Relaxed crystal structures

NaCa3Mn4Sn4 (P4mm), relaxed in r2SCAN:
{"group": "P4mm", "cell": {"a": 6.323, "c": 7.502}, "sites": [["Mn", "4d", 0.247, 0.247, 0], ["Na", "1a", 0, 0, 0.6626], ["Ca", "1b", 0.5, 0.5, 0.674], ["Ca", "2c", 0.5, 0, 0.3333], ["Sn", "1a", 0, 0, 0.2291], ["Sn", "1b", 0.5, 0.5, 0.2264], ["Sn", "2c", 0.5, 0, 0.7753]]}

Mn8InSn3S16 (Pmmm), relaxed in r2SCAN:
{"group": "Pmmm", "cell": {"a": 7.376, "b": 10.295, "c": 7.353}, "sites": [["Mn", "8A", 0.2467, 0.2477, 0.2475], ["In", "1a", 0, 0, 0], ["Sn", "1c", 0, 0, 0.5], ["Sn", "1f", 0.5, 0.5, 0], ["Sn", "1h", 0.5, 0.5, 0.5], ["S", "4w", 0.2452, 0, 0.2551], ["S", "4x", 0.2571, 0.5, 0.2505], ["S", "2m", 0, 0.2537, 0], ["S", "2n", 0, 0.2479, 0.5], ["S", "2o", 0.5, 0.254, 0], ["S", "2p", 0.5, 0.2542, 0.5]]}

Ca4Mn4Sn3Sb (P4mm), relaxed in r2SCAN:
{"group": "P4mm", "cell": {"a": 6.33, "c": 7.478}, "sites": [["Mn", "4d", 0.2539, 0.2539, 0], ["Ca", "1a", 0, 0, 0.6734], ["Ca", "1b", 0.5, 0.5, 0.6714], ["Ca", "2c", 0.5, 0, 0.3306], ["Sb", "1a", 0, 0, 0.2278], ["Sn", "1b", 0.5, 0.5, 0.2336], ["Sn", "2c", 0.5, 0, 0.7741]]}

Na4Ca4Mn8Sn3Sb5 (P4mm), relaxed in r2SCAN:
{"group": "P4mm", "cell": {"a": 6.314, "c": 14.953}, "sites": [["Mn", "4d", 0.2557, 0.2557, 0.252], ["Mn", "4d", 0.25, 0.25, 0.7545], ["Sb", "1a", 0, 0, 0.3655], ["Sn", "1b", 0.5, 0.5, 0.37], ["Ca", "2c", 0.5, 0, 0.42], ["Ca", "1a", 0, 0, 0.5908], ["Ca", "1b", 0.5, 0.5, 0.5906], ["Sn", "2c", 0.5, 0, 0.6397], ["Sb", "1a", 0, 0, 0.8643], ["Sb", "1b", 0.5, 0.5, 0.8641], ["Na", "2c", 0.5, 0, 0.9251], ["Na", "1a", 0, 0, 0.0792], ["Na", "1b", 0.5, 0.5, 0.0779], ["Sb", "2c", 0.5, 0, 0.1435]]}

K4Ca4Mn8Sn3Sb5 (P4mm), relaxed in r2SCAN:
{"group": "P4mm", "cell": {"a": 6.434, "c": 15.764}, "sites": [["Mn", "4d", 0.2559, 0.2559, 0.267], ["Mn", "4d", 0.2502, 0.2502, 0.7374], ["Sb", "1a", 0, 0, 0.3721], ["Sn", "1b", 0.5, 0.5, 0.3768], ["Ca", "2c", 0.5, 0, 0.4227], ["Ca", "1a", 0, 0, 0.5849], ["Ca", "1b", 0.5, 0.5, 0.5847], ["Sn", "2c", 0.5, 0, 0.6304], ["Sb", "1a", 0, 0, 0.8387], ["Sb", "1b", 0.5, 0.5, 0.8389], ["K", "2c", 0.5, 0, 0.9213], ["K", "1a", 0, 0, 0.0813], ["K", "1b", 0.5, 0.5, 0.0799], ["Sb", "2c", 0.5, 0, 0.1665]]}

K4Ca3LaMn8Sn4Sb4 (P4mm), relaxed in r2SCAN:
{"group": "P4mm", "cell": {"a": 6.472, "c": 15.749}, "sites": [["Mn", "4d", 0.2503, 0.2503, 0.266], ["Mn", "4d", 0.253, 0.253, 0.7393], ["Sn", "1a", 0, 0, 0.3726], ["Sn", "1b", 0.5, 0.5, 0.3725], ["Ca", "2c", 0.5, 0, 0.4195], ["La", "1a", 0, 0, 0.5861], ["Ca", "1b", 0.5, 0.5, 0.5826], ["Sn", "2c", 0.5, 0, 0.6328], ["Sb", "1a", 0, 0, 0.837], ["Sb", "1b", 0.5, 0.5, 0.8414], ["K", "2c", 0.5, 0, 0.923], ["K", "1a", 0, 0, 0.0827], ["K", "1b", 0.5, 0.5, 0.0831], ["Sb", "2c", 0.5, 0, 0.1653]]}

K6Ca4Mn10Sn3Sb7 (P4mm), relaxed in PBEsol:
{"group": "P4mm", "cell": {"a": 4.429, "c": 39.387}, "sites": [["Mn", "2c", 0.5, 0, 0], ["Mn", "2c", 0.5, 0, 0.1834], ["Mn", "2c", 0.5, 0, 0.394], ["Mn", "2c", 0.5, 0, 0.5787], ["Mn", "2c", 0.5, 0, 0.7894], ["Sb", "1a", 0, 0, 0.0407], ["Ca", "1b", 0.5, 0.5, 0.0592], ["Ca", "1a", 0, 0, 0.1246], ["Sn", "1b", 0.5, 0.5, 0.1424], ["Sb", "1a", 0, 0, 0.2223], ["K", "1b", 0.5, 0.5, 0.2566], ["K", "1a", 0, 0, 0.3212], ["Sb", "1b", 0.5, 0.5, 0.3551], ["Sn", "1a", 0, 0, 0.4347], ["Ca", "1b", 0.5, 0.5, 0.4538], ["Ca", "1a", 0, 0, 0.519], ["Sn", "1b", 0.5, 0.5, 0.5381], ["Sb", "1a", 0, 0, 0.6176], ["K", "1b", 0.5, 0.5, 0.6515], ["K", "1a", 0, 0, 0.7159], ["Sb", "1b", 0.5, 0.5, 0.7503], ["Sb", "1a", 0, 0, 0.8286], ["K", "1b", 0.5, 0.5, 0.8625], ["K", "1a", 0, 0, 0.9267], ["Sb", "1b", 0.5, 0.5, 0.9615]]}

K6Ca4Mn10Sn3Sb7 (P4mm), relaxed in r2SCAN:
{"group": "P4mm", "cell": {"a": 4.567, "c": 39.747}, "sites": [["Mn", "2c", 0.5, 0, 0], ["Mn", "2c", 0.5, 0, 0.1858], ["Mn", "2c", 0.5, 0, 0.3952], ["Mn", "2c", 0.5, 0, 0.5812], ["Mn", "2c", 0.5, 0, 0.7906], ["Sb", "1a", 0, 0, 0.043], ["Ca", "1b", 0.5, 0.5, 0.0618], ["Ca", "1a", 0, 0, 0.1258], ["Sn", "1b", 0.5, 0.5, 0.1434], ["Sb", "1a", 0, 0, 0.2258], ["K", "1b", 0.5, 0.5, 0.2589], ["K", "1a", 0, 0, 0.3222], ["Sb", "1b", 0.5, 0.5, 0.3552], ["Sn", "1a", 0, 0, 0.4372], ["Ca", "1b", 0.5, 0.5, 0.456], ["Ca", "1a", 0, 0, 0.5202], ["Sn", "1b", 0.5, 0.5, 0.5392], ["Sb", "1a", 0, 0, 0.6212], ["K", "1b", 0.5, 0.5, 0.6539], ["K", "1a", 0, 0, 0.717], ["Sb", "1b", 0.5, 0.5, 0.7504], ["Sb", "1a", 0, 0, 0.8309], ["K", "1b", 0.5, 0.5, 0.8635], ["K", "1a", 0, 0, 0.9265], ["Sb", "1b", 0.5, 0.5, 0.9607]]}

Na4Ca4Mn8Sn3Sb5 (Pmm2), relaxed in r2SCAN:
{"group": "Pmm2", "cell": {"a": 8.928, "b": 4.463, "c": 14.865}, "sites": [["Mn", "2e", 0.2523, 0, 0.25], ["Mn", "1b", 0, 0.5, 0.2484], ["Mn", "1d", 0.5, 0.5, 0.2512], ["Mn", "2e", 0.2503, 0, 0.7498], ["Mn", "1b", 0, 0.5, 0.7498], ["Mn", "1d", 0.5, 0.5, 0.75], ["Sb", "1a", 0, 0, 0.3656], ["Sn", "1c", 0.5, 0, 0.3651], ["Ca", "2f", 0.2549, 0.5, 0.4184], ["Na", "1a", 0, 0, 0.583], ["Na", "1c", 0.5, 0, 0.5813], ["Sb", "2f", 0.2498, 0.5, 0.6383], ["Sb", "1a", 0, 0, 0.8604], ["Sb", "1c", 0.5, 0, 0.8612], ["Na", "2f", 0.2499, 0.5, 0.9197], ["Ca", "1a", 0, 0, 0.0801], ["Ca", "1c", 0.5, 0, 0.0832], ["Sn", "2f", 0.249, 0.5, 0.1377]]}
